Relaxed crystal structures

HfWIr2Si2 (P21/m), relaxed in r2SCAN:
{"group": "P2_1/m", "cell": {"a": 6.309, "b": 3.904, "c": 7.237, "beta": 90.65}, "sites": [["W", "2e", 0.023, 0.25, 0.6696], ["Hf", "2e", 0.528, 0.25, 0.815], ["Ir", "2e", 0.1536, 0.25, 0.0584], ["Ir", "2e", 0.6452, 0.25, 0.4345], ["Si", "2e", 0.2515, 0.25, 0.3867], ["Si", "2e", 0.785, 0.25, 0.1317]]}

HfNbIr2Si2 (P21/m), relaxed in r2SCAN:
{"group": "P2_1/m", "cell": {"a": 6.451, "b": 3.877, "c": 7.316, "beta": 90.4}, "sites": [["Nb", "2e", 0.0209, 0.25, 0.673], ["Hf", "2e", 0.5229, 0.25, 0.8162], ["Ir", "2e", 0.1524, 0.25, 0.0602], ["Ir", "2e", 0.6457, 0.25, 0.4332], ["Si", "2e", 0.2645, 0.25, 0.3821], ["Si", "2e", 0.7813, 0.25, 0.1258]]}

HfWIr2Si2 (Pmn21), relaxed in r2SCAN:
{"group": "Pmn2_1", "cell": {"a": 3.785, "b": 6.419, "c": 7.303}, "sites": [["W", "2a", 0, 0.7775, 0.67], ["Hf", "2a", 0, 0.2709, 0.8255], ["Ir", "2a", 0, 0.8929, 0.0654], ["Ir", "2a", 0, 0.399, 0.4347], ["Si", "2a", 0, 0.0275, 0.3761], ["Si", "2a", 0, 0.5125, 0.1243]]}

HfNbIr2Si2 (Pmn21), relaxed in r2SCAN:
{"group": "Pmn2_1", "cell": {"a": 3.855, "b": 6.466, "c": 7.331}, "sites": [["Nb", "2a", 0, 0.7724, 0.67], ["Hf", "2a", 0, 0.2703, 0.8158], ["Ir", "2a", 0, 0.8965, 0.058], ["Ir", "2a", 0, 0.4008, 0.4299], ["Si", "2a", 0, 0.0281, 0.3725], ["Si", "2a", 0, 0.5185, 0.1156]]}

Hf4Ir7Si6 (Im-3m), relaxed in r2SCAN:
{"group": "Im-3m", "cell": {"a": 8.032}, "sites": [["Hf", "8c", 0.25, 0.25, 0.25], ["Ir", "2a", 0, 0, 0], ["Ir", "12d", 0.25, 0, 0.5], ["Si", "12e", 0.3193, 0, 0]]}

Hf4Os2Ir5Si6 (I4/mmm), relaxed in r2SCAN:
{"group": "I4/mmm", "cell": {"a": 8.018, "c": 8.064}, "sites": [["Hf", "8f", 0.25, 0.25, 0.25], ["Ir", "2a", 0, 0, 0], ["Ir", "8j", 0.2504, 0.5, 0], ["Os", "4d", 0, 0.5, 0.25], ["Si", "8i", 0.3184, 0, 0], ["Si", "4e", 0, 0, 0.3189]]}
